Relaxed structures: Ge/Si0.3125Ge0.6875 on Si(001)

Each layer is strained to the substrate's lattice, and an alloy is one quasirandom cell.

A superlattice of the two layers (Ge82Si14), relaxed in r2SCAN:
96
Lattice="7.682 0 0 0 7.682 0 0 0 34.4701" pbc="T T T"
Ge 3.841 0.025 0.711
Ge 0.006 3.838 0.739
Ge 3.835 3.815 0.705
Ge 0 0.004 0.752
Ge 1.931 0.005 2.186
Ge 5.751 0.005 2.185
Ge 1.928 3.836 2.182
Ge 5.753 3.836 2.173
Ge 1.924 1.922 3.639
Ge 5.758 1.923 3.636
Ge 1.926 5.76 3.631
Ge 5.756 5.759 3.628
Ge 0 1.921 5.085
Ge 3.841 1.921 5.09
Ge 0 5.761 5.078
Ge 3.841 5.761 5.087
Ge 3.842 -0.001 6.539
Ge 0 3.843 6.536
Ge 3.841 3.842 6.539
Ge -0.001 7.68 6.535
Ge 1.92 0 7.989
Ge 5.762 0 7.989
Ge 1.92 3.841 7.989
Ge 5.762 3.841 7.989
Ge 1.921 1.921 9.442
Ge 5.761 1.921 9.441
Ge 1.922 5.761 9.442
Ge 5.761 5.761 9.441
Ge -0.001 1.921 10.891
Ge 3.842 1.921 10.896
Ge -0.001 5.761 10.89
Ge 3.842 5.761 10.895
Ge 3.841 0 12.348
Ge 7.681 3.842 12.342
Ge 0.001 7.681 12.339
Ge 3.843 3.841 12.351
Ge 1.915 0 13.794
Ge 5.768 0 13.795
Ge 1.915 3.841 13.795
Ge 5.768 3.842 13.804
Ge 1.913 1.921 15.242
Ge 5.77 1.915 15.25
Ge 1.906 5.762 15.245
Ge 5.777 5.767 15.253
Ge 0.004 1.915 16.719
Ge 3.837 1.917 16.68
Ge 0.005 5.766 16.734
Ge 3.837 5.767 16.676
Si 0.024 0.009 18.138
Ge 3.813 0.002 18.135
Si 0.001 3.832 18.116
Ge 3.842 3.84 18.121
Si 1.895 0.01 19.531
Ge 5.786 0.007 19.533
Ge 1.889 3.832 19.538
Ge 5.794 3.834 19.541
Ge 1.906 5.793 20.942
Ge 1.934 1.89 20.979
Ge 5.745 1.916 21.004
Ge 5.775 5.766 20.977
Ge 0.004 1.89 22.44
Si 3.834 1.916 22.4
Ge 0.011 5.793 22.426
Ge 3.83 5.764 22.393
Ge 3.835 0.026 23.825
Ge 3.829 3.813 23.821
Ge 0.009 3.85 23.846
Si 0.006 7.674 23.85
Ge 1.894 0.002 25.278
Ge 1.921 3.838 25.304
Ge 5.759 3.865 25.277
Ge 5.787 7.658 25.251
Si 1.885 1.914 26.688
Ge 5.802 1.911 26.694
Si 1.936 5.767 26.683
Si 5.746 5.772 26.687
Si 3.837 5.774 28.034
Si 0.032 1.914 28.108
Ge 3.812 1.91 28.056
Ge 0.004 5.766 28.085
Ge 3.838 3.873 29.45
Si 0.029 0.022 29.489
Si 0.006 3.817 29.463
Ge 3.81 7.651 29.483
Si 1.898 0.001 30.887
Ge 5.784 0.006 30.878
Ge 1.898 3.841 30.883
Ge 5.787 3.834 30.874
Ge 1.946 1.895 32.319
Ge 5.734 1.921 32.343
Ge 1.906 5.788 32.303
Ge 5.775 5.76 32.317
Ge 3.837 5.764 33.745
Ge 0.004 1.918 33.761
Si 3.834 1.917 33.754
Ge 0.003 5.765 33.775
